Relaxed crystal structures

ScGa3O6 (R-3m), relaxed in r2SCAN:
{"group": "R-3m", "cell": {"a": 3.192, "c": 36.116}, "sites": [["Sc", "3a", 0, 0, 0], ["Ga", "3b", 0, 0, 0.5], ["Ga", "6c", 0, 0, 0.2482], ["O", "6c", 0, 0, 0.1928], ["O", "6c", 0, 0, 0.3041], ["O", "6c", 0, 0, 0.4186]]}

ScGa3O6 (P-1), relaxed in r2SCAN:
{"group": "P-1", "cell": {"a": 6.447, "b": 6.218, "c": 5.877, "alpha": 90, "beta": 102.92, "gamma": 76.09}, "sites": [["Sc", "2i", 0.191, 0.077, 0.1929], ["Ga", "2i", 0.1832, 0.5785, 0.185], ["Ga", "2i", 0.68, 0.2132, 0.292], ["Ga", "2i", 0.6832, 0.6967, 0.2918], ["O", "2i", 0.8264, 0.1811, 0.6015], ["O", "2i", 0.818, 0.6584, 0.6027], ["O", "2i", 0.8411, 0.1749, 0.0625], ["O", "2i", 0.8505, 0.6527, 0.0687], ["O", "2i", 0.4704, 0.0076, 0.7496], ["O", "2i", 0.4954, 0.5004, 0.7595]]}

ScGa3O6 (Pna21), relaxed in r2SCAN:
{"group": "Pna2_1", "cell": {"a": 5.104, "b": 8.854, "c": 9.501}, "sites": [["Sc", "4a", 0.191, 0.1477, 0.582], ["Ga", "4a", 0.6805, 0.0299, 0.7958], ["Ga", "4a", 0.1778, 0.155, -0.005], ["Ga", "4a", 0.8111, 0.1637, 0.3029], ["O", "4a", 0.9835, 0.3155, 0.4205], ["O", "4a", 0.5159, 0.4954, 0.4225], ["O", "4a", 0.6428, 0.0069, 0.2069], ["O", "4a", 0.1504, 0.1591, 0.1925], ["O", "4a", 0.836, 0.1646, 0.6722], ["O", "4a", 0.5207, 0.1654, 0.9377]]}

ScGa3O6 (C2/m), relaxed in r2SCAN:
{"group": "I2/m", "cell": {"a": 12.523, "b": 3.105, "c": 11.778, "beta": 103.53}, "sites": [["Sc", "4i", 0.3451, 0, 0.3448], ["Ga", "4i", 0.3414, 0, 0.8435], ["Ga", "4i", 0.086, 0, 0.3986], ["Ga", "4i", 0.0954, 0, 0.8931], ["O", "4i", 0.1633, 0, 0.0475], ["O", "4i", 0.1594, 0, 0.5545], ["O", "4i", 0.1687, 0, 0.2858], ["O", "4i", 0.1766, 0, 0.78], ["O", "4i", 0.5139, 0, 0.3724], ["O", "4i", 0.5021, 0, 0.8722]]}

ScGa3O6 (P21/m), relaxed in r2SCAN:
{"group": "P2_1/m", "cell": {"a": 12.142, "b": 3.107, "c": 5.889, "beta": 88.96}, "sites": [["Sc", "2e", 0.0964, 0.75, 0.6489], ["Ga", "2e", 0.8297, 0.75, 0.8655], ["O", "2e", 0.9055, 0.75, 0.1306], ["O", "2e", 0.918, 0.75, 0.6056], ["O", "2e", 0.253, 0.75, 0.1343], ["Ga", "2e", 0.5878, 0.25, 0.8574], ["Ga", "2e", 0.3508, 0.25, 0.6263], ["O", "2e", 0.4203, 0.25, 0.3454], ["O", "2e", 0.4246, 0.25, 0.9029], ["O", "2e", 0.7321, 0.25, 0.3697]]}

ScGa3O6 (P2/m), relaxed in r2SCAN:
{"group": "P2/m", "cell": {"a": 49.971, "b": 3.108, "c": 5.885, "beta": 102.98}, "sites": [["Sc", "2m", 0.0894, 0, 0.7095], ["Ga", "2m", 0.0227, 0, 0.7916], ["O", "2m", 0.0411, 0, 0.0973], ["O", "2m", 0.045, 0, 0.5787], ["O", "2m", 0.1283, 0, 0.2836], ["Sc", "2n", 0.041, 0.5, 0.3177], ["Ga", "2n", 0.1076, 0.5, 0.2358], ["O", "2n", 0.0893, 0.5, 0.93], ["O", "2n", 0.0853, 0.5, 0.4485], ["O", "2n", 0.0021, 0.5, 0.7437], ["Sc", "2n", 0.2197, 0.5, 0.7384], ["Ga", "2n", 0.1531, 0.5, 0.8186], ["O", "2n", 0.1714, 0.5, 0.1244], ["O", "2n", 0.1754, 0.5, 0.6058], ["O", "2n", 0.2588, 0.5, 0.3123], ["Sc", "2m", 0.1714, 0, 0.3447], ["Ga", "2m", 0.2382, 0, 0.2643], ["O", "2m", 0.2196, 0, 0.9595], ["O", "2m", 0.2158, 0, 0.4762], ["O", "2m", 0.1324, 0, 0.7709], ["Ga", "2m", 0.3425, 0, 0.722], ["Ga", "2m", 0.283, 0, 0.8474], ["O", "2m", 0.2997, 0, 0.1598], ["O", "2m", 0.3021, 0, 0.6077], ["O", "2m", 0.3789, 0, 0.282], ["Ga", "2n", 0.2985, 0.5, 0.361], ["Ga", "2n", 0.3583, 0.5, 0.2356], ["O", "2n", 0.3411, 0.5, 0.9241], ["O", "2n", 0.339, 0.5, 0.4741], ["O", "2n", 0.2624, 0.5, 0.8009], ["Ga", "2n", 0.4621, 0.5, 0.6951], ["Ga", "2n", 0.4024, 0.5, 0.8191], ["O", "2n", 0.4196, 0.5, 0.1306], ["O", "2n", 0.4217, 0.5, 0.5806], ["O", "2n", 0.4985, 0.5, 0.2548], ["Ga", "2m", 0.4182, 0, 0.3322], ["Ga", "2m", 0.478, 0, 0.2083], ["O", "2m", 0.4608, 0, 0.8968], ["O", "2m", 0.4587, 0, 0.4467], ["O", "2m", 0.3819, 0, 0.7726]]}

ScGa3O6 (Ia-3), relaxed in r2SCAN:
{"group": "Ia-3", "cell": {"a": 9.415}, "sites": [["Sc", "8b", 0.25, 0.25, 0.25], ["Ga", "24d", 0.97, 0, 0.25], ["O", "48e", 0.3977, 0.151, 0.3828]]}

Ga2O3 (Ia-3), no spin, relaxed in r2SCAN:
{"group": "Ia-3", "cell": {"a": 9.264}, "sites": [["Ga", "8b", 0.25, 0.25, 0.25], ["Ga", "24d", 0.9641, 0, 0.25], ["O", "48e", 0.3893, 0.1581, 0.3849]]}

Ga2O3 (Pna21), no spin, relaxed in r2SCAN:
{"group": "Pna2_1", "cell": {"a": 5.043, "b": 8.672, "c": 9.285}, "sites": [["Ga", "4a", 0.1923, 0.1507, 0.5807], ["Ga", "4a", 0.6788, 0.032, 0.79], ["Ga", "4a", 0.1785, 0.1518, -0.0077], ["Ga", "4a", 0.8124, 0.1617, 0.303], ["O", "4a", 0.9728, 0.3247, 0.4206], ["O", "4a", 0.5221, 0.4881, 0.4269], ["O", "4a", 0.6508, 1.0019, 0.1974], ["O", "4a", 0.1535, 0.1591, 0.1918], ["O", "4a", 0.8493, 0.1708, 0.665], ["O", "4a", 0.5209, 0.1675, 0.9322]]}
